Relaxed structures: CuC2N3

Superlattices of CuC2N3 and AgC2N3 were built with (001) interfaces. Each has n planes of Cu and then n of Ag, and n was varied. Each stands free: its atoms and lattice relaxed, so the two kinds of layer share one in-plane lattice. The two pure crystals are given unstrained, in the same structure.

CuC2N3 (Cmcm), relaxed in rev-vdW-DF2 (Quantum ESPRESSO) (doubtful: two programs disagree under rev-vdW-DF2):
{"group": "Cmcm", "cell": {"a": 3.418, "b": 5.855, "c": 15.847}, "sites": [["C", "8f", 0, 0.1668, 0.6771], ["Cu", "4a", 0, 0, 0], ["N", "4c", 0, 0.2647, 0.75], ["N", "8f", 0, 0.1044, 0.6065]]}

CuAgC4N6 (C2/m), 1 + 1 superlattice, relaxed in rev-vdW-DF2 (Quantum ESPRESSO) (doubtful: two programs disagree under rev-vdW-DF2):
{"group": "C2/m", "cell": {"a": 5.906, "b": 3.441, "c": 16.217, "beta": 91.2}, "sites": [["Ag", "2c", 0, 0, 0.5], ["C", "4i", 0.1755, 0, 0.1731], ["C", "4i", 0.183, 0, 0.3154], ["Cu", "2a", 0, 0, 0], ["N", "4i", 0.1092, 0, 0.1042], ["N", "4i", 0.1224, 0, 0.3841], ["N", "4i", 0.2231, 0.5, 0.7557]]}

CuAgC4N6 (C2/m), 1 + 1 superlattice, relaxed in r2SCAN+D3(BJ) (VASP) (doubtful: two programs disagree under rev-vdW-DF2):
{"group": "C2/m", "cell": {"a": 5.844, "b": 3.386, "c": 15.884, "beta": 91.59}, "sites": [["Ag", "2c", 0, 0, 0.5], ["C", "4i", 0.2045, 0, 0.1728], ["C", "4i", 0.2163, 0, 0.317], ["Cu", "2a", 0, 0, 0], ["N", "4i", 0.134, 0, 0.1032], ["N", "4i", 0.1567, 0, 0.3867], ["N", "4i", 0.1904, 0.5, 0.7552]]}

CuAgC4N6 (Amm2), 2 + 2 superlattice, relaxed in rev-vdW-DF2 (Quantum ESPRESSO) (doubtful: two programs disagree under rev-vdW-DF2):
{"group": "Amm2", "cell": {"a": 32.43, "b": 3.44, "c": 5.905}, "sites": [["Ag", "4c", 0.1278, 0, 0.0141], ["C", "4c", 0.0355, 0, 0.2078], ["C", "4c", 0.2201, 0, 0.8209], ["C", "4c", 0.2913, 0, 0.8203], ["C", "4c", 0.4644, 0, 0.151], ["Cu", "4c", 0.3778, 0, 0.9859], ["N", "2a", 0, 0, 0.306], ["N", "2b", 0.5, 0, 0.2481], ["N", "4c", 0.0698, 0, 0.143], ["N", "4c", 0.1858, 0, 0.8853], ["N", "4c", 0.2557, 0, 0.723], ["N", "4c", 0.3257, 0, 0.8826], ["N", "4c", 0.4299, 0, 0.089]]}

CuAgC4N6 (Amm2), 2 + 2 superlattice, relaxed in r2SCAN+D3(BJ) (VASP) (doubtful: two programs disagree under rev-vdW-DF2):
{"group": "Amm2", "cell": {"a": 31.763, "b": 3.384, "c": 5.837}, "sites": [["Ag", "4c", 0.3723, 0, 0.0141], ["C", "4c", 0.036, 0, 0.1793], ["C", "4c", 0.2084, 0, 0.7908], ["C", "4c", 0.2805, 0, 0.7882], ["C", "4c", 0.464, 0, 0.2418], ["Cu", "4c", 0.1223, 0, 0.9857], ["N", "2a", 0, 0, 0.2788], ["N", "2b", 0.5, 0, 0.3413], ["N", "4c", 0.0709, 0, 0.1142], ["N", "4c", 0.1736, 0, 0.8569], ["N", "4c", 0.2443, 0, 0.6901], ["N", "4c", 0.3153, 0, 0.8524], ["N", "4c", 0.4292, 0, 0.1763]]}

AgC2N3 (Cmcm), relaxed in rev-vdW-DF2 (Quantum ESPRESSO) (doubtful: two programs disagree under rev-vdW-DF2):
{"group": "Cmcm", "cell": {"a": 3.46, "b": 5.954, "c": 16.556}, "sites": [["Ag", "4a", 0, 0, 0], ["C", "8f", 0, 0.1949, 0.6804], ["N", "4c", 0, 0.2923, 0.75], ["N", "8f", 0, 0.1304, 0.6132]]}
